Relaxed structures: Pnma TiSi(001) on Fm-3m SrS(100)

7 cells of TiSi(001) on 9 of SrS(100), with [130] along [011]; the film is strained by +2.5% and −3.4% in the plane and +0.4% along its normal. The learned potential PET-MAD placed the film on the substrate, for up to three pairs of terminations. DFT then relaxed up to 6 Å on each side of the interface, with the rest of the substrate held and the rest of the film rigid, and the same atoms of each slab alone.

The interface (54 S, 70 Si, 54 Sr and 70 Ti atoms), relaxed in r2SCAN+rVV10:
248
Lattice="-12.7808 0 0 -4.2603 -12.7808 0 0 0 43.2" pbc="T T F"
S -17.038 -12.777 7.143
S -12.777 -12.777 7.143
S -8.517 -12.777 7.143
S -12.777 -8.517 7.143
S -8.517 -8.517 7.143
S -4.257 -8.517 7.143
S -12.777 -4.257 7.143
S -8.517 -4.257 7.143
S -4.257 -4.257 7.143
Sr -14.907 -10.648 7.189
Sr -10.647 -10.648 7.189
Sr -6.387 -10.648 7.189
Sr -14.907 -6.388 7.189
Sr -10.647 -6.388 7.189
Sr -6.387 -6.388 7.189
Sr -10.647 -2.128 7.189
Sr -6.387 -2.128 7.189
Sr -2.126 -2.128 7.189
Sr -17.036 -12.777 10.131
Sr -12.776 -12.777 10.131
Sr -8.516 -12.777 10.131
S -14.908 -10.646 10.146
S -10.648 -10.646 10.146
S -6.387 -10.646 10.146
Sr -12.776 -8.517 10.131
Sr -8.516 -8.517 10.131
Sr -4.255 -8.517 10.131
S -14.908 -6.386 10.146
S -10.648 -6.386 10.146
S -6.387 -6.386 10.146
Sr -12.776 -4.256 10.131
Sr -8.516 -4.256 10.131
Sr -4.255 -4.256 10.131
S -10.648 -2.126 10.146
S -6.387 -2.126 10.146
S -2.127 -2.126 10.146
Sr -14.911 -10.651 13.153
Sr -10.651 -10.651 13.153
Sr -6.39 -10.651 13.153
S -12.781 -8.521 13.153
S -8.521 -8.521 13.153
S -4.26 -8.521 13.153
Sr -10.651 -6.39 13.153
Sr -6.39 -6.39 13.153
Sr -2.13 -6.39 13.153
S -12.781 -4.26 13.153
S -8.521 -4.26 13.153
S -4.26 -4.26 13.153
Sr -10.651 -2.13 13.153
Sr -6.39 -2.13 13.153
Sr -2.13 -2.13 13.153
S -8.521 0 13.153
S -4.26 0 13.153
S 0 0 13.153
S -14.911 -10.651 16.165
S -10.651 -10.651 16.165
S -6.39 -10.651 16.165
Sr -12.781 -8.521 16.165
Sr -8.521 -8.521 16.165
Sr -4.26 -8.521 16.165
S -10.651 -6.39 16.165
S -6.39 -6.39 16.165
S -2.13 -6.39 16.165
Sr -12.781 -4.26 16.165
Sr -8.521 -4.26 16.165
Sr -4.26 -4.26 16.165
S -10.651 -2.13 16.165
S -6.39 -2.13 16.165
S -2.13 -2.13 16.165
Sr -8.521 0 16.165
Sr -4.26 0 16.165
Sr 0 0 16.165
S -4.28 -12.765 19.148
Sr -6.404 -6.372 19.138
S -12.785 -4.278 19.104
S -4.269 -4.244 19.143
Sr -10.647 -2.127 19.135
Sr -6.392 -2.142 19.14
Sr -2.151 -2.098 19.082
S -8.485 -0.018 19.095
S -8.547 -12.772 19.224
Sr -14.931 -10.667 19.192
Sr -10.651 -10.622 19.166
Sr -6.377 -10.646 19.226
S -8.51 -8.509 19.187
S -4.237 -8.507 19.222
Sr -14.898 -6.381 19.21
Sr -10.692 -6.418 19.226
S -8.54 -4.257 19.236
S -12.843 -8.527 19.275
S -2.183 -2.084 21.907
Sr -12.749 -12.764 21.982
S -6.389 -6.304 21.993
Sr -12.746 -4.106 22.011
S -10.595 -2.094 22.039
S -10.579 -10.619 22.051
Sr -8.505 -8.443 22.145
Sr -4.276 -4.235 22.095
S -14.975 -10.904 22.181
Sr -4.224 -8.362 22.236
Sr -0.069 -0.129 22.167
Sr -8.471 -12.7 22.338
S -10.937 -6.507 22.289
S -6.235 -10.609 22.408
Sr -8.606 -4.298 22.371
Sr -12.873 -8.772 22.494
S -2.117 -6.142 22.538
S -6.436 -2.17 22.804
Ti -11.328 -6.513 24.834
Ti -15.055 -11.941 24.875
Ti -5.589 -10.236 24.879
Ti -1.83 -4.894 24.872
Si -2.43 -2.467 24.928
Si -12.608 -11.486 24.988
Si -6.027 -7.836 25.03
Si -15.799 -9.637 25.055
Si -8.935 -5.964 25.084
Si -12.129 -4.211 25.056
Ti -4.942 -2.808 25.094
Ti -7.725 -1.112 25.074
Ti -8.443 -8.332 25.337
Si -5.322 -0.422 25.262
Si -4.753 -12.451 25.807
Si -10.252 -1.481 25.849
Si -10.91 -8.798 25.881
Si -13.878 -7.029 25.905
Si -4.212 -5.119 25.885
Si -7.891 -10.692 25.958
Si -7.279 -3.377 26.053
Ti -13.475 -9.501 26.233
Ti -3.772 -7.633 26.206
Ti -9.852 -3.97 26.238
Ti -12.921 -2.183 26.179
Ti -3.042 -0.409 26.234
Ti -10.443 -11.227 26.297
Ti -6.725 -5.825 26.278
Ti -13.217 -12.268 27.444
Si -6.02 -11.109 27.441
Si -2.381 -5.624 27.43
Si -11.492 -0.117 27.404
Ti -3.497 -10.461 27.45
Ti -6.557 -8.656 27.495
Si -12.097 -7.424 27.46
Ti -9.557 -6.812 27.483
Ti -12.639 -4.993 27.46
Si -5.407 -3.788 27.526
Ti -2.885 -3.174 27.466
Si -8.497 -1.942 27.512
Ti -5.952 -1.362 27.526
Si -9.093 -9.273 27.591
Si -10.901 -11.989 28.628
Si -13.954 -10.167 28.605
Si -4.2 -8.344 28.596
Ti -14.424 -7.704 28.631
Si -7.241 -6.513 28.63
Ti -4.688 -5.899 28.644
Si -10.298 -4.68 28.605
Si -13.336 -2.868 28.588
Ti -10.806 -2.216 28.63
Si -3.584 -1.047 28.611
Ti -1.019 -0.415 28.617
Ti -8.336 -11.384 28.668
Ti -11.42 -9.534 28.656
Ti -7.744 -4.058 28.667
Ti -15.291 -12.208 29.898
Ti -5.542 -10.381 29.911
Ti -11.637 -6.723 29.921
Ti -1.893 -4.902 29.909
Ti -4.929 -3.064 29.943
Ti -7.979 -1.242 29.938
Si -12.736 -11.577 30.043
Si -15.779 -9.751 30.043
Ti -8.577 -8.539 29.966
Si -6.042 -7.925 30.043
Si -9.085 -6.099 30.043
Si -12.128 -4.273 30.043
Si -2.39 -2.448 30.043
Si -5.433 -0.622 30.043
Si -4.824 -12.49 31.089
Si -7.867 -10.664 31.089
Si -10.91 -8.838 31.089
Si -13.953 -7.012 31.089
Si -4.215 -5.186 31.089
Si -7.258 -3.361 31.089
Si -10.301 -1.535 31.089
Ti -10.405 -11.274 31.182
Ti -13.448 -9.448 31.182
Ti -3.711 -7.622 31.182
Ti -6.754 -5.796 31.182
Ti -9.797 -3.971 31.182
Ti -12.84 -2.145 31.182
Ti -3.102 -0.319 31.182
Ti -13.234 -12.29 32.456
Si -6.03 -11.075 32.516
Ti -3.496 -10.464 32.456
Si -9.073 -9.249 32.516
Ti -6.539 -8.639 32.456
Si -12.116 -7.424 32.516
Ti -9.582 -6.813 32.456
Si -2.378 -5.598 32.516
Ti -12.625 -4.987 32.456
Si -5.421 -3.772 32.516
Ti -2.887 -3.161 32.456
Si -8.464 -1.946 32.516
Ti -5.93 -1.335 32.456
Si -11.507 -0.12 32.516
Si -10.909 -12 33.594
Ti -8.363 -11.378 33.65
Si -13.952 -10.174 33.594
Ti -11.406 -9.553 33.65
Si -4.214 -8.348 33.594
Ti -14.45 -7.727 33.65
Si -7.257 -6.522 33.594
Ti -4.712 -5.901 33.65
Si -10.3 -4.697 33.594
Ti -7.755 -4.075 33.65
Si -13.344 -2.871 33.594
Ti -10.798 -2.249 33.65
Si -3.606 -1.045 33.594
Ti -1.06 -0.423 33.65
Ti -15.308 -12.2 34.901
Ti -5.57 -10.374 34.901
Ti -8.613 -8.549 34.901
Ti -11.656 -6.723 34.901
Ti -1.919 -4.897 34.901
Ti -4.962 -3.071 34.901
Ti -8.005 -1.245 34.901
Si -12.744 -11.571 35.154
Si -15.787 -9.745 35.154
Si -6.049 -7.919 35.154
Si -9.092 -6.093 35.154
Si -12.135 -4.267 35.154
Si -2.397 -2.442 35.154
Si -5.44 -0.616 35.154
Ti -10.29 -11.092 35.986
Ti -13.332 -9.266 35.986
Ti -3.595 -7.44 35.986
Ti -6.638 -5.614 35.986
Ti -9.681 -3.789 35.986
Ti -12.724 -1.963 35.986
Ti -2.986 -0.137 35.986
Si -4.793 -12.39 36.097
Si -7.835 -10.564 36.097
Si -10.879 -8.738 36.097
Si -13.922 -6.912 36.097
Si -4.184 -5.087 36.097
Si -7.227 -3.261 36.097
Si -10.27 -1.435 36.097

The strained slab of Pnma TiSi(001) alone (70 Si and 70 Ti atoms), relaxed in r2SCAN+rVV10:
140
Lattice="-12.7808 0 0 -4.2603 -12.7808 0 0 0 25.6" pbc="T T F"
Si -12.686 -11.455 7.217
Si -15.729 -9.629 7.217
Si -5.991 -7.803 7.217
Si -9.034 -5.977 7.217
Si -12.077 -4.151 7.217
Si -2.34 -2.325 7.217
Si -5.383 -0.5 7.217
Ti -15.133 -11.983 7.336
Ti -5.396 -10.158 7.336
Ti -8.439 -8.332 7.336
Ti -11.482 -6.506 7.336
Ti -1.744 -4.68 7.336
Ti -4.787 -2.854 7.336
Ti -7.83 -1.028 7.336
Si -4.795 -12.448 8.174
Si -7.838 -10.622 8.174
Si -10.881 -8.796 8.174
Si -13.924 -6.971 8.174
Si -4.186 -5.145 8.174
Si -7.229 -3.319 8.174
Si -10.272 -1.493 8.174
Ti -10.433 -11.284 8.459
Ti -13.476 -9.458 8.459
Ti -3.738 -7.632 8.459
Ti -6.781 -5.806 8.459
Ti -9.824 -3.981 8.459
Ti -12.867 -2.155 8.459
Ti -3.129 -0.329 8.459
Ti -13.224 -12.271 9.692
Si -6.025 -11.07 9.744
Ti -3.487 -10.445 9.692
Si -9.068 -9.245 9.744
Ti -6.53 -8.619 9.692
Si -12.111 -7.419 9.744
Ti -9.573 -6.793 9.692
Si -2.373 -5.593 9.744
Ti -12.616 -4.968 9.692
Si -5.416 -3.767 9.744
Ti -2.878 -3.142 9.692
Si -8.459 -1.941 9.744
Ti -5.921 -1.316 9.692
Si -11.502 -0.115 9.744
Si -10.893 -11.978 10.842
Si -13.936 -10.152 10.842
Si -4.198 -8.327 10.842
Si -7.241 -6.501 10.842
Si -10.284 -4.675 10.842
Si -13.327 -2.849 10.842
Si -3.589 -1.023 10.842
Ti -8.346 -11.354 10.88
Ti -11.389 -9.528 10.88
Ti -14.432 -7.702 10.88
Ti -4.694 -5.877 10.88
Ti -7.737 -4.051 10.88
Ti -10.78 -2.225 10.88
Ti -1.043 -0.399 10.88
Ti -15.273 -12.183 12.171
Ti -5.535 -10.357 12.171
Ti -8.579 -8.531 12.171
Ti -11.622 -6.706 12.171
Ti -1.884 -4.88 12.171
Ti -4.927 -3.054 12.171
Ti -7.97 -1.228 12.171
Si -12.731 -11.564 12.277
Si -15.774 -9.738 12.277
Si -6.036 -7.912 12.277
Si -9.079 -6.086 12.277
Si -12.122 -4.26 12.277
Si -2.385 -2.434 12.277
Si -5.428 -0.609 12.277
Si -4.818 -12.477 13.323
Si -7.861 -10.651 13.323
Si -10.904 -8.825 13.323
Si -13.947 -6.999 13.323
Si -4.21 -5.173 13.323
Si -7.253 -3.348 13.323
Si -10.296 -1.522 13.323
Ti -10.4 -11.261 13.416
Ti -13.443 -9.435 13.416
Ti -3.705 -7.609 13.416
Ti -6.748 -5.783 13.416
Ti -9.791 -3.958 13.416
Ti -12.834 -2.132 13.416
Ti -3.097 -0.306 13.416
Ti -13.228 -12.277 14.691
Ti -3.49 -10.451 14.691
Ti -6.534 -8.626 14.691
Ti -9.577 -6.8 14.691
Ti -12.62 -4.974 14.691
Ti -2.882 -3.148 14.691
Ti -5.925 -1.322 14.691
Si -6.025 -11.062 14.75
Si -9.068 -9.236 14.75
Si -12.111 -7.411 14.75
Si -2.373 -5.585 14.75
Si -5.416 -3.759 14.75
Si -8.459 -1.933 14.75
Si -11.502 -0.107 14.75
Si -10.904 -11.987 15.829
Si -13.947 -10.161 15.829
Si -4.209 -8.335 15.829
Si -7.252 -6.509 15.829
Si -10.295 -4.684 15.829
Si -13.338 -2.858 15.829
Si -3.6 -1.032 15.829
Ti -8.358 -11.365 15.884
Ti -11.401 -9.54 15.884
Ti -14.444 -7.714 15.884
Ti -4.707 -5.888 15.884
Ti -7.75 -4.062 15.884
Ti -10.793 -2.236 15.884
Ti -1.055 -0.41 15.884
Ti -15.303 -12.187 17.135
Ti -5.565 -10.361 17.135
Ti -8.608 -8.536 17.135
Ti -11.651 -6.71 17.135
Ti -1.913 -4.884 17.135
Ti -4.957 -3.058 17.135
Ti -8 -1.232 17.135
Si -12.738 -11.558 17.388
Si -15.781 -9.732 17.388
Si -6.044 -7.906 17.388
Si -9.087 -6.08 17.388
Si -12.13 -4.254 17.388
Si -2.392 -2.429 17.388
Si -5.435 -0.603 17.388
Ti -10.284 -11.079 18.22
Ti -13.327 -9.253 18.22
Ti -3.59 -7.427 18.22
Ti -6.633 -5.601 18.22
Ti -9.675 -3.776 18.22
Ti -12.719 -1.95 18.22
Ti -2.981 -0.124 18.22
Si -4.787 -12.377 18.332
Si -7.83 -10.551 18.332
Si -10.873 -8.725 18.332
Si -13.916 -6.899 18.332
Si -4.178 -5.074 18.332
Si -7.222 -3.248 18.332
Si -10.265 -1.422 18.332
